Relaxed structures from a DFT study of an O vacancy near the interface of amorphous HfO2 on amorphous Al2O3

They can include metastable forms and reference structures, such as a clean host or a free molecule. Learned potentials proposed many of the starting structures, and made any amorphous part.

A periodic cell (Al52Hf40O157), relaxed in r2SCAN:
249
Lattice="11 0 0 0 11 0 0 0 23.3476" pbc="T T T"
O 6.632 2.753 0.01
Al 7.81 5.718 0.011
Al 3.337 7.127 0.006
O 0.756 4.474 0.065
O 9.593 3.132 0.172
Hf 0.051 6.454 0.302
Hf 1.217 9.449 0.279
Hf 4.73 2.258 0.447
O 2.427 0.137 0.528
O 3.785 5.411 0.508
O 7.086 7.234 0.631
Hf 8.213 1.829 0.894
Hf 4.514 9.98 0.997
Hf 8.064 8.902 1.088
O 1.765 7.58 1.155
O 10 8.092 1.216
O 4.405 7.792 1.36
O 8.56 10.927 1.498
O 7.434 4.979 1.625
O 0.982 1.92 1.657
Hf 5.369 5.777 1.834
O 6.298 9.766 1.824
O 4.379 1.096 2.01
Hf 10.565 3.377 2.003
O 5.03 3.731 2
O 10.083 5.426 1.993
O 0.877 9.818 2.319
Hf 2.335 0.686 2.727
O 6.978 1.714 2.659
O 3.421 9.896 2.695
Hf 2.858 7.946 3.015
O 3.767 6.156 3.249
Hf 10.648 8.359 3.163
O 8.438 9.014 3.19
Hf 8.442 5.262 3.375
Hf 7.37 10.864 3.358
O 6.529 6.446 3.544
Hf 5.273 2.629 3.693
O 1.129 7.104 3.652
O 9.582 3.585 3.826
O 3.429 1.864 4.106
O 9.415 6.959 4.185
O 1.224 0.849 4.423
O 7.041 3.958 4.371
O 8.909 0.537 4.555
O 4.508 4.245 4.681
Hf 7.436 7.93 4.731
O 6.3 9.72 4.705
Hf 2.73 5.328 4.849
O 3.218 8.346 4.957
O 10.787 9.161 5.003
Hf 8.351 2.5 5.091
O 6.38 1.573 5.22
O 1.828 3.616 5.413
Hf 10.737 0.119 5.5
Hf 5.789 5.529 5.653
O 7.778 6.034 5.754
O 5.762 7.564 5.924
Hf 2.59 1.647 6.04
Hf 4.603 9.253 5.989
O 4.096 0.241 6.06
O 1.309 6.146 6.112
Hf 10.469 7.232 6.123
O 10.285 2.09 6.221
O 10.061 5.161 6.211
O 8.562 8.632 6.206
O 3.792 5.862 6.493
O 1.388 0.049 6.833
O 8.1 3.193 6.942
O 4.291 2.823 6.995
Hf 0.615 4.136 7.001
Hf 5.593 1.226 7.188
O 0.862 8.252 7.369
O 9.869 10.644 7.434
O 7.684 0.827 7.529
Hf 8.429 5.125 7.537
O 6.279 5.022 7.552
Hf 7.893 9.838 7.591
Hf 2.477 7.016 7.734
O 5.845 10.101 7.651
O 1.633 2.469 7.777
O 3.671 8.707 7.836
O 9.52 6.991 7.889
Hf 9.384 1.807 8.098
O 10.065 3.815 8.433
O 1.505 5.301 8.4
Hf 0.623 9.992 8.391
Hf 4.848 4.038 8.616
O 3.856 0.783 8.655
O 5.971 2.373 8.911
O 4.103 5.921 9.307
O 0.004 0.872 9.368
O 8.379 9.266 9.383
Hf 4.279 9.925 9.415
Hf 2.216 1.682 9.595
O 8.383 5.491 9.576
O 3.171 3.53 9.7
O 2.122 10.356 9.76
O 2.13 7.315 9.879
Hf 9.435 7.359 9.893
O 10.964 8.738 9.944
O 8.845 2.192 10.015
O 5.807 8.459 10.005
Hf 2.153 5.253 10.307
O 5.859 10.954 10.399
Hf 9.594 4.056 10.533
O 0.78 3.78 10.55
O 5.619 4.001 10.785
Hf 5.613 1.905 10.869
Hf 4.594 7.115 10.872
O 10.559 6.059 11.004
Hf 7.245 9.622 11.078
O 3.729 1.499 11.225
O 3.637 8.914 11.199
Hf 10.199 0.852 11.306
Hf 1.519 8.902 11.358
O 8.387 7.892 11.514
O 1.299 1.451 11.577
O 8.251 0.279 11.773
O 3.214 5.982 11.988
O 6.176 6.487 12.023
O 10.182 2.699 12.13
O 8.265 4.423 12.056
Al 6.533 4.736 12.06
O 10.987 10.126 12.112
Al 0.891 3.172 12.223
Al 2.758 1.206 12.711
O 6.479 2.086 12.693
Al 10.764 6.275 12.771
O 1.126 7.46 12.831
Al 7.503 7.33 12.987
O 6.822 9.092 13.002
O 0.679 4.781 13.08
O 2.147 10.444 13.186
Al 8.13 1.33 13.336
O 2.271 2.91 13.345
O 4.263 0.637 13.631
O 9.089 6.331 13.551
Al 2.757 6.613 13.622
O 9.831 0.723 13.684
O 6.593 4.586 13.85
Al 0.353 10.663 13.875
Al 8.383 4.535 13.976
O 3.562 8.194 13.981
Al 5.632 1.546 14.19
Al 3.592 10.011 14.245
O 8.641 2.8 14.304
O 7.027 0.474 14.524
O 4.386 5.864 14.463
Al 1.551 4.082 14.668
O 6.771 7.29 14.736
Al 6.847 9.712 14.671
O 0.891 1.194 14.862
Al 10.239 2.107 14.908
Al 4.913 7.527 15.012
Al 5.396 4.609 15.124
O 1.968 5.835 15.063
O 10.853 9.622 15.213
O 10.855 3.803 15.315
O 5.192 9.489 15.291
O 5.234 2.802 15.381
O 8.252 9.168 15.599
O 8.44 5.197 15.773
O 3.076 10.786 15.76
Al 8.229 7.29 15.882
Al 2.216 1.328 16.024
O 2.425 3.184 15.975
O 10.004 7.062 16.193
O 9.686 1.196 16.323
Al 10.267 5.17 16.415
Al 9.351 10.396 16.354
Al 0.083 8.433 16.504
O 4.328 7.338 16.674
Al 2.304 6.243 16.806
O 5.878 4.889 16.863
Al 4.371 10.278 16.977
Al 5.538 2.382 17.146
O 1.647 7.901 17.154
O 5.317 0.711 17.287
O 7.278 2.833 17.346
Al 7.663 4.645 17.308
O 0.75 5.484 17.334
O 7.386 7.173 17.474
Al 8.547 1.639 17.564
O 10.372 9.668 17.636
O 8.038 10.963 17.591
O 2.531 1.527 17.727
Al 2.584 3.368 17.769
Al 5.639 7.613 17.807
O 9.598 4.353 17.894
O 3.227 5.158 17.884
O 5.563 9.332 18.017
O 2.998 10.032 18.184
O 4.454 3.154 18.397
Al 4.942 4.968 18.451
Al 2.143 8.631 18.694
Al 6.908 10.243 18.698
O 1.201 3.517 18.924
Al 0.195 5.029 19.005
O 7.642 5.125 19.041
O 9.169 2.037 19.133
Al 2.753 0.471 19.225
O 5.346 6.573 19.167
Al 10.727 10.342 19.244
Al 8.045 6.972 19.258
O 0.919 0.585 19.52
O 9.763 6.895 19.504
O 7.697 8.863 19.501
Al 8.825 3.827 19.556
O 0.714 8.959 19.697
O 3.1 7.897 19.943
O 1.149 6.236 19.955
O 6.738 0.426 20.082
Al 1.076 2.252 20.146
O 2.826 1.964 20.243
O 5.393 4.427 20.268
Al 4.037 3.195 20.389
O 9.489 10.767 20.395
O 10.278 4.269 20.47
Al 0.036 7.531 20.495
O 3.832 10.619 20.528
Al 8.302 1.28 20.552
O 7.851 3.039 20.835
Al 2.724 6.286 20.774
Al 5.767 6.077 20.98
O 7.295 6.978 20.976
O 3.015 4.506 21.103
Al 4.034 8.865 21.138
Al 7.299 8.71 21.21
Al 5.331 0.292 21.262
O 5.116 2.23 21.439
O 5.714 9.366 21.54
Al 6.437 3.475 21.692
O 4.369 6.955 21.719
O 0.557 2.394 21.832
Al 9.556 10.636 22.147
Al 10.463 3.893 22.207
O 0.132 8.079 22.217
O 8.495 1 22.318
O 6.44 5.103 22.411
O 1.978 6.33 22.418
O 8.437 9.277 22.451
O 9.461 5.644 22.68
O 3.157 8.949 22.776
Al 2.515 4.532 22.876
O 0.104 10.946 22.889
O 5.185 0.366 23.045
Al 1.384 1.542 23.245
O 2.859 2.772 23.225

A periodic cell (Al52Hf40O157, charge +2), relaxed in HSE06:
249
Lattice="11 0 0 0 11 0 0 0 23.3476" pbc="T T T"
Al 7.776 5.711 0.011
O 0.751 4.467 0.099
Hf 0.09 6.521 0.189
Hf 1.187 9.481 0.318
Hf 4.702 2.32 0.431
O 9.645 3.031 0.502
O 3.745 5.426 0.504
O 2.378 0.183 0.562
O 7.074 7.21 0.67
Hf 8.103 1.762 0.799
Hf 4.529 9.992 0.933
O 1.73 7.55 1.14
Hf 8.064 8.887 1.09
O 10.027 8.111 1.162
O 4.397 7.814 1.315
O 8.572 10.94 1.48
O 7.585 4.971 1.642
O 1.091 2.076 1.725
Hf 5.355 5.822 1.828
O 6.309 9.803 1.762
O 4.388 1.176 1.996
Hf 10.81 3.651 1.975
O 5.089 3.772 1.971
O 10.461 5.599 2.092
O 0.956 9.684 2.363
O 7.023 1.723 2.606
O 3.49 9.939 2.645
Hf 2.406 0.709 2.759
Hf 2.904 7.996 2.988
Hf 10.736 8.115 3.115
O 3.825 6.205 3.222
O 8.405 8.983 3.152
Hf 7.365 10.844 3.356
O 9.495 3.404 3.481
Hf 8.367 5.224 3.459
O 6.551 6.417 3.522
Hf 5.296 2.664 3.688
O 1.289 6.965 3.7
O 3.46 1.892 4.109
O 9.406 6.916 4.17
O 1.263 0.827 4.414
O 7.08 3.92 4.386
O 8.943 0.485 4.48
O 4.524 4.29 4.646
Hf 7.443 7.929 4.726
O 6.316 9.709 4.696
Hf 2.726 5.427 4.845
O 3.266 8.402 4.898
O 10.817 9.056 4.904
O 6.426 1.529 5.15
Hf 8.367 2.411 5.086
O 1.825 3.682 5.348
Hf 10.774 0.029 5.46
Hf 5.765 5.541 5.696
O 7.767 6.007 5.717
O 5.782 7.572 5.913
Hf 2.603 1.655 6.041
Hf 4.615 9.265 6.01
O 4.112 0.255 6.054
O 10.25 2.016 6.131
O 10.057 5.12 6.128
Hf 10.463 7.232 6.135
O 1.296 6.157 6.153
O 8.584 8.613 6.189
O 3.788 5.927 6.476
O 1.388 0.036 6.805
O 8.113 3.163 6.908
O 4.336 2.829 6.991
Hf 0.647 4.165 6.992
Hf 5.599 1.223 7.213
O 0.848 8.262 7.365
O 9.887 10.617 7.393
O 7.708 0.814 7.495
Hf 8.449 5.088 7.514
O 6.291 5.012 7.559
Hf 7.908 9.828 7.579
O 5.864 10.1 7.64
O 1.639 2.473 7.729
Hf 2.456 7.034 7.77
O 3.674 8.711 7.829
O 9.527 6.945 7.876
Hf 9.422 1.793 8.068
O 10.085 3.804 8.384
O 1.544 5.282 8.4
Hf 0.628 9.999 8.403
O 3.869 0.773 8.644
Hf 4.884 4.029 8.672
O 5.984 2.344 8.935
O 0.02 0.862 9.344
O 4.123 5.91 9.344
O 8.372 9.246 9.368
Hf 4.28 9.912 9.434
O 8.401 5.462 9.547
Hf 2.228 1.678 9.595
O 3.18 3.516 9.683
O 2.131 10.353 9.756
O 2.1 7.297 9.862
Hf 9.432 7.341 9.892
O 10.956 8.741 9.939
O 8.888 2.18 9.98
O 5.802 8.458 10.016
Hf 2.174 5.245 10.314
O 5.853 10.934 10.414
Hf 9.599 4.046 10.532
O 0.79 3.786 10.551
O 5.626 3.977 10.794
Hf 5.613 1.875 10.893
Hf 4.618 7.107 10.905
O 10.537 6.05 11.011
Hf 7.256 9.61 11.083
O 3.718 1.489 11.215
O 3.619 8.89 11.19
Hf 10.203 0.853 11.307
Hf 1.506 8.892 11.364
O 8.386 7.875 11.506
O 1.302 1.451 11.558
O 8.25 0.284 11.764
O 3.21 5.99 11.99
O 6.192 6.463 12.033
O 10.184 2.699 12.114
O 8.269 4.409 12.055
Al 6.542 4.709 12.075
O -0.001 10.13 12.115
Al 0.89 3.168 12.223
Al 2.754 1.201 12.713
O 6.48 2.086 12.705
Al 10.757 6.261 12.775
O 1.114 7.451 12.824
Al 7.513 7.314 12.994
O 6.839 9.075 13.002
O 0.679 4.774 13.083
O 2.142 10.459 13.216
Al 8.13 1.324 13.34
O 2.252 2.891 13.356
O 4.275 0.632 13.608
O 9.084 6.314 13.56
Al 2.747 6.617 13.626
O 9.839 0.736 13.667
O 6.592 4.569 13.864
Al 0.349 10.672 13.887
Al 8.383 4.528 13.989
O 3.555 8.198 13.988
Al 5.635 1.536 14.194
O 8.64 2.795 14.301
Al 3.598 10.023 14.259
O 7.024 0.458 14.521
O 4.386 5.857 14.463
Al 1.53 4.09 14.671
O 6.764 7.296 14.744
Al 6.837 9.692 14.671
O 0.87 1.196 14.897
Al 10.23 2.11 14.914
Al 4.899 7.521 15.015
Al 5.385 4.595 15.129
O 1.963 5.84 15.062
O 10.824 9.631 15.214
O 10.836 3.812 15.325
O 5.181 9.492 15.298
O 5.229 2.775 15.408
O 8.228 9.167 15.627
O 8.432 5.191 15.801
O 3.116 10.853 15.766
Al 8.21 7.297 15.902
Al 2.204 1.361 16.032
O 2.411 3.205 15.981
O 9.981 7.068 16.211
O 9.651 1.201 16.32
Al 10.256 5.182 16.427
Al 9.329 10.403 16.356
Al 0.057 8.444 16.5
O 4.297 7.311 16.674
Al 2.307 6.262 16.798
O 5.85 4.879 16.875
Al 4.354 10.317 17
O 1.627 7.917 17.148
Al 5.528 2.385 17.177
Al 7.631 4.671 17.327
O 0.753 5.488 17.33
O 5.353 0.705 17.414
O 7.263 2.855 17.369
O 7.349 7.153 17.486
Al 8.521 1.649 17.559
O 10.357 9.685 17.634
O 8.029 10.973 17.618
O 2.516 1.563 17.741
Al 2.546 3.399 17.77
Al 5.604 7.61 17.805
O 9.618 4.395 17.947
O 3.202 5.171 17.907
O 5.503 9.321 18.01
O 2.96 10.079 18.186
O 4.428 3.167 18.427
Al 4.916 4.979 18.447
Al 2.119 8.667 18.671
Al 6.821 10.291 18.664
O 1.188 3.531 18.951
Al 0.184 5.026 18.994
O 9.127 2.059 19.136
O 7.625 5.127 19.069
Al 2.7 0.511 19.233
O 5.319 6.577 19.179
Al 10.699 10.379 19.227
Al 7.986 6.994 19.272
O 0.869 0.633 19.537
O 9.694 6.944 19.539
O 7.584 8.884 19.501
Al 8.829 3.847 19.571
O 0.698 9.004 19.681
O 1.107 6.264 19.937
O 3.065 7.928 19.933
O 6.706 0.438 20.104
Al 1.022 2.289 20.187
O 2.77 1.982 20.297
O 5.389 4.437 20.283
Al 4.003 3.206 20.359
Al 0.008 7.575 20.437
O 9.468 10.786 20.402
Al 8.274 1.276 20.527
O 10.284 4.248 20.522
O 3.799 10.644 20.53
Al 2.694 6.312 20.726
O 7.898 3.058 20.909
Al 5.726 6.096 20.988
O 7.253 6.995 21.016
O 3.001 4.539 21.073
Al 3.981 8.9 21.132
Al 7.228 8.739 21.207
Al 5.288 0.327 21.254
O 5.087 2.26 21.422
Al 6.406 3.506 21.629
O 5.65 9.389 21.608
O 4.319 6.975 21.712
O 0.468 2.392 21.904
Al 9.533 10.607 22.141
O 0.093 8.092 22.169
O 8.449 0.981 22.316
Al 10.374 3.865 22.274
O 6.389 5.1 22.444
O 1.941 6.326 22.388
O 8.388 9.281 22.445
Al 2.517 4.56 22.829
O 9.444 5.486 22.769
O 3.1 8.972 22.779
O 5.165 0.435 23.038
O 0.039 10.945 22.953
O 2.837 2.808 23.195
Al 1.39 1.594 23.284
O 6.627 2.742 23.305
Al 3.312 7.138 23.329

A periodic cell (Al52Hf40O157, charge +2), relaxed in HSE06:
249
Lattice="11 0 0 0 11 0 0 0 23.3476" pbc="T T T"
O 6.645 2.62 0.038
O 2.858 2.888 0.014
Hf 0.052 6.435 0.129
Al 1.046 2.38 0.422
O 10.071 2.68 0.529
O 3.748 5.423 0.52
O 7.368 7.295 0.515
Hf 1.315 9.622 0.455
Hf 4.958 9.59 0.535
Hf 4.673 2.303 0.582
Hf 8.343 1.813 0.794
O 1.574 0.631 0.88
Hf 8.388 8.893 1.039
O 1.815 7.552 1.088
O 10.428 8.529 1.062
O 4.532 7.667 1.221
O 8.756 0.004 1.514
O 7.47 4.948 1.543
O 6.544 9.77 1.673
Hf 5.375 5.751 1.845
O 3.462 9.96 1.832
O 10.073 6.207 2.037
O 5.063 3.769 2.087
O 4.289 1.358 2.282
O 1.334 2.621 2.294
O 1.24 9.563 2.643
Hf 2.368 0.585 2.74
O 7.155 1.746 2.772
Hf 2.998 8.134 2.815
Hf 10.806 7.98 3.062
O 8.631 8.941 3.127
Hf 8.526 5.309 3.18
O 4.025 6.371 3.343
Hf 7.527 10.835 3.257
O 6.756 6.496 3.439
O 9.515 3.515 3.648
O 1.497 6.934 3.669
Hf 5.09 2.631 3.806
Hf 0.363 2.788 3.972
O 0.74 0.816 4.053
O 9.495 6.906 4.329
O 3.165 1.796 4.431
O 7.036 4.085 4.385
O 3.433 9.005 4.545
O 8.897 0.524 4.611
O 4.378 4.272 4.702
Hf 7.556 7.945 4.708
O 6.459 9.777 4.655
Hf 2.716 5.591 4.766
O 10.935 8.966 4.926
Hf 8.203 2.528 5.04
O 1.525 3.912 5.144
O 6.303 1.755 5.313
Hf 10.697 10.854 5.455
Hf 5.794 5.571 5.613
O 5.781 7.609 5.749
O 7.742 6.176 5.89
Hf 4.741 9.319 5.939
O 10.386 2.182 5.952
O 4.329 0.279 6.143
O 10.073 5.219 6.25
O 1.334 6.248 6.199
Hf 10.472 7.291 6.199
O 8.678 8.763 6.174
Hf 2.826 1.545 6.444
O 3.793 6.118 6.39
O 1.4 0.037 6.695
O 8.19 3.229 6.905
O 4.351 2.877 7.102
Hf 0.65 4.301 7.069
Hf 5.749 1.282 7.281
O 0.906 8.321 7.435
O 9.951 10.719 7.432
O 7.803 0.886 7.494
O 6.237 5.001 7.503
Hf 8.411 5.176 7.533
Hf 7.976 9.893 7.612
O 5.961 10.163 7.681
O 1.592 2.577 7.768
Hf 2.53 7.088 7.805
O 3.71 8.796 7.771
O 9.476 7.063 7.932
Hf 9.528 1.885 8.012
O 10.128 3.874 8.414
Hf 0.68 10.04 8.448
O 3.686 0.847 8.54
O 1.496 5.42 8.482
Hf 4.918 4.079 8.741
O 6.001 2.362 9.017
O 4.114 5.964 9.313
O 0.076 0.931 9.358
O 8.408 9.332 9.418
Hf 4.241 9.983 9.421
O 8.384 5.499 9.568
Hf 2.134 1.808 9.702
O 3.172 3.598 9.698
O 2.136 10.394 9.8
O 8.928 2.193 9.907
Hf 9.453 7.392 9.924
O 10.998 8.766 9.945
O 2.244 7.382 9.96
O 5.758 8.509 9.987
Hf 2.153 5.279 10.374
O 5.785 10.991 10.394
O 0.839 3.716 10.549
Hf 9.579 4.066 10.529
O 5.583 4.003 10.825
Hf 4.531 7.197 10.897
Hf 5.569 1.908 10.965
O 10.579 6.038 10.988
Hf 7.199 9.637 11.07
O 3.654 1.527 11.224
O 3.647 9.019 11.242
Hf 10.143 0.868 11.314
Hf 1.522 8.95 11.434
O 8.363 7.914 11.504
O 1.24 1.432 11.63
O 8.174 0.342 11.739
O 8.219 4.404 12.018
O 3.222 5.976 12.013
O 6.147 6.526 11.999
O 10.142 2.728 12.097
Al 6.505 4.787 12.064
O 10.936 10.134 12.109
Al 0.852 3.163 12.257
Al 2.706 1.189 12.745
O 6.411 2.074 12.759
Al 10.75 6.263 12.774
O 1.102 7.451 12.823
Al 7.482 7.341 12.982
O 6.814 9.107 12.99
O 0.68 4.779 13.059
O 2.092 10.417 13.185
Al 8.061 1.319 13.355
O 2.22 2.88 13.378
O 9.063 6.3 13.514
O 4.212 0.609 13.624
O 9.787 0.741 13.633
Al 2.747 6.577 13.653
O 6.566 4.611 13.834
Al 0.284 10.656 13.883
Al 8.351 4.524 13.961
O 3.526 8.174 13.974
Al 5.572 1.498 14.248
Al 3.547 9.982 14.248
O 8.587 2.789 14.289
O 6.983 0.439 14.536
O 4.359 5.866 14.47
Al 1.503 4.046 14.695
O 6.744 7.307 14.717
Al 6.807 9.672 14.681
O 0.815 1.161 14.888
Al 10.169 2.083 14.916
Al 4.879 7.523 15.026
Al 5.367 4.605 15.107
O 1.939 5.789 15.067
O 10.778 9.592 15.188
O 5.156 2.814 15.348
O 10.787 3.78 15.269
O 5.143 9.471 15.282
O 8.202 9.141 15.622
O 3.002 10.746 15.749
O 8.385 5.175 15.767
Al 8.176 7.267 15.901
Al 2.149 1.287 16.042
O 2.352 3.139 16.003
O 9.96 7.018 16.162
O 9.567 1.15 16.303
Al 10.195 5.129 16.407
Al 9.281 10.358 16.383
Al 0.021 8.4 16.47
O 4.309 7.34 16.685
O 5.834 4.846 16.847
Al 2.213 6.168 16.819
Al 4.305 10.259 16.969
Al 5.448 2.389 17.107
O 1.567 7.826 17.13
O 5.211 0.724 17.18
O 7.192 2.773 17.279
Al 7.622 4.549 17.278
O 0.702 5.336 17.304
O 7.307 7.176 17.467
Al 8.437 1.584 17.557
O 10.357 9.652 17.616
O 2.482 1.483 17.739
O 7.968 10.899 17.657
Al 2.523 3.325 17.792
Al 5.588 7.64 17.824
O 9.533 4.255 17.868
O 3.185 5.137 17.904
O 5.498 9.359 18.044
O 2.913 9.982 18.17
O 4.403 3.141 18.406
Al 4.923 4.963 18.431
Al 2.049 8.575 18.661
Al 6.862 10.185 18.792
O 1.184 3.411 18.997
Al 0.132 4.87 18.974
O 7.548 5.032 19.001
O 8.997 2.036 19.127
Al 2.708 0.42 19.207
O 5.358 6.561 19.177
O 9.634 6.767 19.23
Al 7.91 6.872 19.227
Al 10.71 10.296 19.238
O 0.902 0.524 19.581
Al 8.757 3.8 19.578
O 7.499 8.747 19.608
O 0.607 8.844 19.673
O 1.087 6.152 19.818
O 3.048 7.849 19.879
O 6.641 0.381 20.19
O 9.361 10.747 20.25
O 2.865 1.883 20.265
Al 1.112 2.169 20.275
Al 4.007 3.194 20.348
O 5.379 4.399 20.266
Al 10.856 7.347 20.27
Al 8.232 1.253 20.547
O 10.208 4.226 20.491
O 3.888 10.538 20.469
Al 2.63 6.251 20.668
O 7.84 3.026 20.945
Al 5.692 6.021 20.99
O 2.991 4.498 21.059
O 7.295 6.819 21.053
Al 3.958 8.811 21.087
Al 5.168 0.454 21.275
Al 7.224 8.561 21.329
O 5.055 2.28 21.481
Al 6.39 3.453 21.741
O 4.311 6.933 21.672
O 5.632 9.201 21.841
O 0.521 2.385 21.905
O 10.54 7.469 21.954
Al 9.58 10.528 21.966
O 8.606 0.968 22.304
Al 10.388 3.779 22.279
O 1.945 6.36 22.323
O 8.363 9.337 22.408
O 0.173 10.269 22.433
O 6.286 5.058 22.504
O 3.094 8.958 22.698
Al 2.545 4.58 22.821
O 9.39 5.184 22.865
O 4.922 0.418 23.07
O 0.813 4.439 23.327
Al 7.775 5.689 23.26
Al 3.283 7.103 23.283

A periodic cell (Al52Hf40O157, charge +1, net moment 1 μB), relaxed in HSE06:
249
Lattice="11 0 0 0 11 0 0 0 23.3476" pbc="T T T"
O 0.774 4.504 0.154
Hf 0.077 6.542 0.226
Hf 1.205 9.502 0.327
Hf 4.717 2.299 0.432
O 2.412 0.18 0.537
O 9.713 3.057 0.541
O 3.77 5.446 0.508
O 7.123 7.244 0.632
Hf 8.172 1.82 0.804
Hf 4.536 9.988 0.948
O 1.75 7.594 1.142
Hf 8.08 8.923 1.08
O 10.053 8.177 1.16
O 4.422 7.816 1.321
O 8.593 10.971 1.474
O 7.509 4.979 1.605
O 1.056 1.995 1.707
Hf 5.359 5.81 1.832
O 6.327 9.812 1.78
O 4.412 1.155 2.002
O 5.079 3.757 1.958
Hf 10.98 3.728 2.127
O 10.26 5.602 2.055
O 0.912 9.795 2.352
O 7.061 1.75 2.611
O 3.457 9.929 2.623
Hf 2.383 0.713 2.755
Hf 2.897 7.99 3.015
Hf 10.689 8.269 3.142
O 8.442 9.014 3.157
O 3.839 6.222 3.256
Hf 8.41 5.249 3.371
Hf 7.389 10.873 3.354
O 9.542 3.453 3.53
O 6.57 6.438 3.505
Hf 5.296 2.64 3.668
O 1.216 7.088 3.676
O 3.48 1.846 4.123
O 9.409 6.945 4.176
O 7.091 3.948 4.349
O 1.266 0.84 4.433
O 8.957 0.535 4.487
O 4.507 4.247 4.619
Hf 2.647 5.277 4.725
Hf 7.448 7.931 4.724
O 6.345 9.732 4.703
O 3.236 8.493 4.902
O 10.784 9.119 4.954
Hf 8.372 2.468 5.074
O 6.439 1.551 5.152
Hf 10.77 0.079 5.478
O 1.852 3.57 5.452
Hf 5.732 5.546 5.644
O 7.747 6.031 5.737
O 5.761 7.576 5.874
Hf 4.624 9.271 6.004
O 4.144 0.256 6.072
Hf 2.614 1.64 6.066
O 10.034 5.095 6.141
O 1.281 6.09 6.076
Hf 10.461 7.199 6.111
O 10.267 2.058 6.17
O 8.574 8.602 6.206
O 3.756 5.912 6.386
O 1.397 0.025 6.821
O 8.095 3.162 6.918
O 4.336 2.814 7.004
Hf 0.621 4.125 6.998
Hf 5.62 1.222 7.202
O 0.863 8.224 7.332
O 9.887 10.618 7.402
O 7.711 0.808 7.505
O 6.255 5.005 7.519
Hf 8.415 5.095 7.501
Hf 7.911 9.823 7.583
Hf 2.477 6.992 7.684
O 5.868 10.097 7.66
O 1.621 2.441 7.78
O 3.679 8.689 7.817
O 9.539 6.929 7.871
Hf 9.412 1.789 8.084
O 10.067 3.798 8.408
O 1.535 5.284 8.373
Hf 0.628 9.964 8.381
O 3.872 0.765 8.66
Hf 4.888 4.011 8.658
O 5.994 2.333 8.939
O 4.134 5.887 9.318
O 0.004 0.828 9.357
O 8.374 9.237 9.373
Hf 4.279 9.898 9.417
O 8.375 5.462 9.543
Hf 2.227 1.655 9.598
O 3.181 3.503 9.678
O 2.124 10.333 9.744
O 2.148 7.287 9.85
Hf 9.416 7.329 9.882
O 10.964 8.703 9.924
O 8.877 2.171 9.995
O 5.798 8.445 10.011
Hf 2.188 5.237 10.28
O 5.842 10.922 10.427
Hf 9.589 4.047 10.529
O 0.784 3.807 10.56
O 5.622 3.966 10.797
Hf 5.606 1.867 10.892
Hf 4.591 7.102 10.88
O 10.51 6.047 11.016
Hf 7.249 9.601 11.081
O 3.716 1.49 11.232
O 3.619 8.893 11.193
Hf 10.201 0.846 11.304
Hf 1.507 8.873 11.341
O 8.372 7.865 11.504
O 1.295 1.454 11.564
O 8.248 0.27 11.767
O 3.203 5.973 11.986
O 6.168 6.463 12.029
O 10.178 2.698 12.11
O 8.257 4.412 12.055
Al 6.53 4.714 12.071
O 0.001 10.118 12.106
Al 0.881 3.176 12.223
Al 2.746 1.205 12.722
O 6.477 2.075 12.706
Al 10.746 6.259 12.774
O 1.111 7.441 12.818
Al 7.495 7.309 12.989
O 6.831 9.072 13.003
O 0.651 4.769 13.103
O 2.138 10.463 13.22
Al 8.127 1.318 13.335
O 2.24 2.896 13.36
O 4.264 0.637 13.628
O 9.072 6.316 13.566
Al 2.742 6.609 13.622
O 9.838 0.729 13.667
O 6.586 4.572 13.862
Al 0.348 10.664 13.879
Al 8.376 4.526 13.983
O 3.543 8.195 13.993
Al 5.633 1.535 14.199
O 8.638 2.792 14.296
Al 3.587 10.021 14.263
O 7.024 0.455 14.523
O 4.378 5.858 14.467
Al 1.52 4.084 14.678
O 6.756 7.291 14.744
Al 6.833 9.69 14.67
O 0.866 1.19 14.897
Al 10.227 2.104 14.913
Al 4.892 7.522 15.016
Al 5.384 4.6 15.13
O 1.956 5.834 15.066
O 10.822 9.624 15.21
O 10.832 3.801 15.342
O 5.176 9.49 15.296
O 5.228 2.785 15.4
O 8.227 9.162 15.622
O 8.429 5.186 15.803
O 3.096 10.832 15.775
Al 8.21 7.287 15.893
Al 2.198 1.35 16.037
O 2.406 3.197 15.986
O 9.982 7.065 16.209
O 9.644 1.196 16.316
Al 10.251 5.174 16.436
Al 9.325 10.4 16.353
Al 0.056 8.442 16.501
O 4.308 7.322 16.678
Al 2.287 6.253 16.803
O 5.85 4.877 16.877
Al 4.351 10.312 17.003
O 1.626 7.914 17.149
Al 5.52 2.392 17.17
Al 7.633 4.662 17.333
O 0.739 5.49 17.344
O 5.33 0.716 17.375
O 7.259 2.848 17.367
O 7.358 7.152 17.484
Al 8.518 1.645 17.561
O 10.358 9.688 17.631
O 8.023 10.968 17.611
O 2.5 1.554 17.745
Al 2.544 3.391 17.777
Al 5.616 7.614 17.805
O 3.198 5.17 17.898
O 9.608 4.384 17.95
O 5.519 9.328 18.016
O 2.96 10.073 18.194
O 4.42 3.166 18.42
Al 4.909 4.98 18.448
Al 2.119 8.659 18.678
Al 6.85 10.268 18.68
O 1.184 3.536 18.955
Al 0.174 5.032 19.018
O 9.137 2.051 19.131
O 7.627 5.124 19.072
Al 2.697 0.509 19.242
O 5.325 6.579 19.173
Al 10.703 10.378 19.23
Al 8.005 6.978 19.269
O 9.719 6.901 19.524
O 7.625 8.87 19.497
O 0.869 0.633 19.553
Al 8.833 3.84 19.583
O 0.689 8.992 19.676
O 3.064 7.924 19.939
O 1.119 6.256 19.951
O 6.714 0.43 20.099
Al 1.021 2.3 20.201
O 2.771 1.987 20.29
O 5.373 4.44 20.274
Al 3.994 3.213 20.378
Al 0.012 7.559 20.448
O 9.463 10.783 20.392
Al 8.277 1.279 20.526
O 10.283 4.224 20.549
O 3.8 10.646 20.529
Al 2.698 6.312 20.757
O 7.862 3.045 20.871
Al 5.734 6.096 20.979
O 7.267 6.992 21.004
O 2.998 4.538 21.104
Al 3.99 8.896 21.131
Al 7.248 8.733 21.204
Al 5.294 0.318 21.251
O 5.085 2.257 21.425
Al 6.403 3.501 21.635
O 5.666 9.383 21.566
O 4.33 6.974 21.709
O 0.502 2.412 21.92
Al 9.549 10.627 22.134
O 0.084 8.078 22.168
O 8.492 1.017 22.311
Al 10.399 3.868 22.341
O 6.404 5.104 22.419
O 1.95 6.341 22.411
O 8.394 9.309 22.435
O 9.457 5.513 22.752
O 3.127 8.975 22.776
Al 2.524 4.569 22.874
O 0.068 10.945 22.914
O 5.18 0.413 23.031
O 2.853 2.814 23.221
Al 1.391 1.591 23.296
O 6.645 2.735 23.301
Al 7.787 5.726 23.337
Al 3.323 7.155 23.342
